Relaxed surfaces of TlHf16C16Ta4Sb8 (C2/m)

Miller indices refer to the conventional cell with roughly a = 11.3 Å, b = 6.5 Å, c = 20.7 Å, beta = 90.0°. A slab's termination, or an adsorbate's site, needn't be the most stable one. Unless it was free, the lattice is the bulk crystal's, which may come from another functional.

A (001) slab (32 C, 32 Hf, 16 Sb, 8 Ta and 2 Tl atoms), relaxed in r2SCAN+rVV10:
90
Lattice="6.5384 0 0 -0.0025 11.3263 0 0 0 35.7195" pbc="T T F"
Tl 0.009 0.046 7.767
Sb 3.279 1.9 10.32
Sb 1.657 4.746 10.303
Sb 4.9 4.743 10.297
Sb 3.279 7.497 10.297
Sb 0.015 7.558 10.316
Sb 0.006 1.952 10.365
Sb 1.651 10.372 10.363
Sb 4.907 10.377 10.369
Hf 1.645 0.953 12.691
Hf 4.916 0.957 12.709
Hf 0.008 3.792 12.685
Hf 3.283 3.786 12.703
Hf 1.647 6.613 12.704
Hf 4.913 6.609 12.686
Hf 0.013 9.441 12.71
Hf 3.276 9.433 12.681
C 0.03 0.018 13.912
C 1.623 2.829 13.888
C 4.935 2.854 13.913
C 3.299 5.681 13.914
C 6.527 5.659 13.892
C 1.664 8.51 13.914
C 4.891 8.487 13.889
C 3.257 11.317 13.885
Ta 0.005 1.893 15.235
Hf 3.283 1.896 15.246
Hf 1.647 4.727 15.247
Ta 4.908 4.722 15.237
Hf 0.012 7.558 15.248
Ta 3.274 7.554 15.237
Ta 1.64 10.386 15.235
Hf 4.915 10.39 15.244
C 1.624 0.938 16.509
C 4.942 0.966 16.523
C 3.306 3.797 16.525
C 6.528 3.769 16.511
C 1.671 6.628 16.525
C 4.892 6.601 16.511
C 3.257 9.433 16.509
C 0.036 9.461 16.523
Hf 0.015 0.008 17.858
Hf 3.284 0.008 17.858
Hf 1.649 2.84 17.86
Hf 4.918 2.84 17.86
Hf 0.013 5.672 17.861
Hf 3.282 5.672 17.862
Hf 1.647 8.503 17.86
Hf 4.917 8.503 17.86
C 3.308 1.911 19.209
C 6.529 1.883 19.195
C 1.673 4.742 19.21
C 4.894 4.714 19.196
C 3.259 7.546 19.196
C 0.038 7.573 19.21
C 1.624 10.378 19.195
C 4.941 10.406 19.208
Hf 1.65 0.953 20.472
Ta 4.928 0.958 20.482
Hf 0.014 3.784 20.474
Ta 3.292 3.787 20.485
Ta 1.655 6.621 20.485
Hf 4.919 6.616 20.475
Hf 3.282 9.448 20.471
Ta 0.021 9.453 20.483
C 3.308 0.021 21.827
C 4.901 2.826 21.806
C 1.674 2.851 21.832
C 0.038 5.69 21.834
C 3.267 5.662 21.808
C 1.63 8.496 21.806
C 4.942 8.52 21.83
C 6.534 11.325 21.806
Hf 0.014 1.894 23.017
Hf 3.289 1.888 23.035
Hf 1.653 4.727 23.029
Hf 4.92 4.723 23.011
Hf 0.019 7.574 23.039
Hf 3.282 7.566 23.009
Hf 1.648 10.394 23.015
Hf 4.92 10.397 23.033
Sb 1.64 0.934 25.417
Sb 4.935 0.937 25.422
Sb 3.291 3.728 25.355
Sb 0.018 3.78 25.399
Sb 1.644 6.634 25.357
Sb 4.926 6.629 25.351
Sb 3.28 9.448 25.404
Sb 0.015 9.509 25.422
Tl 3.289 5.634 27.952

A (001) slab (16 C, 16 Hf, 8 Sb, 4 Ta and 1 Tl atoms), relaxed in r2SCAN+rVV10 with the first 28 atoms held:
45
Lattice="6.5384 0 0 -3.2679 5.6632 0 0 0 32.9203" pbc="T T F"
Hf 1.623 0.954 12.702
Hf 4.892 0.951 12.684
Hf -0.008 3.781 12.69
Hf 3.255 3.781 12.702
C 6.508 0.018 13.909
C -1.624 2.826 13.891
C 1.605 2.849 13.916
C 0.011 5.658 13.891
Ta -0.006 1.892 15.236
Hf 3.255 1.896 15.245
Hf -1.648 4.728 15.245
Ta 1.629 4.723 15.236
C 4.914 0.938 16.511
C 1.596 0.966 16.524
C 0.011 3.77 16.51
C 3.232 3.798 16.524
Hf 3.255 0.008 17.86
Hf 6.524 0.008 17.86
Hf 1.621 2.84 17.86
Hf 4.89 2.84 17.86
C 0.009 1.882 19.195
C 3.23 1.91 19.209
C -1.673 4.742 19.209
C 1.645 4.714 19.195
Ta 1.612 0.957 20.484
Hf 4.889 0.952 20.474
Hf -0.014 3.784 20.475
Ta 3.247 3.788 20.484
Tl 6.533 0.003 7.766
Sb 3.256 1.896 10.316
Sb -0.007 1.895 10.353
Sb -1.646 4.726 10.36
Sb 1.625 4.722 10.353
C 3.231 0.022 21.833
C 1.638 2.83 21.807
C 4.866 2.854 21.833
C -3.266 5.662 21.807
Hf -0.013 1.895 23.014
Hf 3.249 1.899 23.033
Hf -1.654 4.731 23.033
Hf 1.622 4.727 23.014
Sb 1.615 0.955 25.418
Sb 4.89 0.952 25.412
Sb -0.013 3.783 25.412
Sb 3.251 3.787 25.418
